Relaxed crystal structures

MnFe14Rh (Cmmm), relaxed in r2SCAN:
{"group": "Cmmm", "cell": {"a": 5.805, "b": 8.218, "c": 8.165}, "sites": [["Mn", "2a", 0, 0, 0], ["Fe", "2c", 0.5, 0, 0.5], ["Fe", "2d", 0, 0, 0.5], ["Fe", "4e", 0.25, 0.25, 0], ["Fe", "4f", 0.25, 0.25, 0.5], ["Fe", "8n", 0, 0.2453, 0.2503], ["Fe", "8o", 0.2516, 0, 0.2582], ["Rh", "2b", 0.5, 0, 0]]}

MnRu14Rh (P4/mmm), relaxed in r2SCAN:
{"group": "P4/mmm", "cell": {"a": 5.346, "c": 7.581}, "sites": [["Mn", "1a", 0, 0, 0], ["Ru", "1b", 0, 0, 0.5], ["Ru", "1d", 0.5, 0.5, 0.5], ["Ru", "2e", 0, 0.5, 0.5], ["Ru", "2f", 0, 0.5, 0], ["Ru", "8r", 0.2494, 0.2494, 0.251], ["Rh", "1c", 0.5, 0.5, 0]]}

MnCoRu14 (P4/mmm), relaxed in r2SCAN:
{"group": "P4/mmm", "cell": {"a": 5.331, "c": 7.532}, "sites": [["Mn", "1a", 0, 0, 0], ["Co", "1c", 0.5, 0.5, 0], ["Ru", "1b", 0, 0, 0.5], ["Ru", "1d", 0.5, 0.5, 0.5], ["Ru", "2e", 0, 0.5, 0.5], ["Ru", "2f", 0, 0.5, 0], ["Ru", "8r", 0.2518, 0.2518, 0.2486]]}

TcFe14Co (Cmmm), relaxed in r2SCAN:
{"group": "Cmmm", "cell": {"a": 5.758, "b": 8.121, "c": 8.091}, "sites": [["Tc", "2a", 0, 0, 0], ["Fe", "2c", 0.5, 0, 0.5], ["Fe", "2d", 0, 0, 0.5], ["Fe", "4e", 0.25, 0.25, 0], ["Fe", "4f", 0.25, 0.25, 0.5], ["Fe", "8n", 0, 0.2488, 0.2522], ["Fe", "8o", 0.2545, 0, 0.2511], ["Co", "2b", 0.5, 0, 0]]}

MoFe14Co (Cmmm), relaxed in r2SCAN:
{"group": "Cmmm", "cell": {"a": 5.758, "b": 8.137, "c": 8.077}, "sites": [["Mo", "2a", 0, 0, 0], ["Fe", "2c", 0.5, 0, 0.5], ["Fe", "2d", 0, 0, 0.5], ["Fe", "4e", 0.25, 0.25, 0], ["Fe", "4f", 0.25, 0.25, 0.5], ["Fe", "8n", 0, 0.2494, 0.2521], ["Fe", "8o", 0.2551, 0, 0.252], ["Co", "2b", 0.5, 0, 0]]}
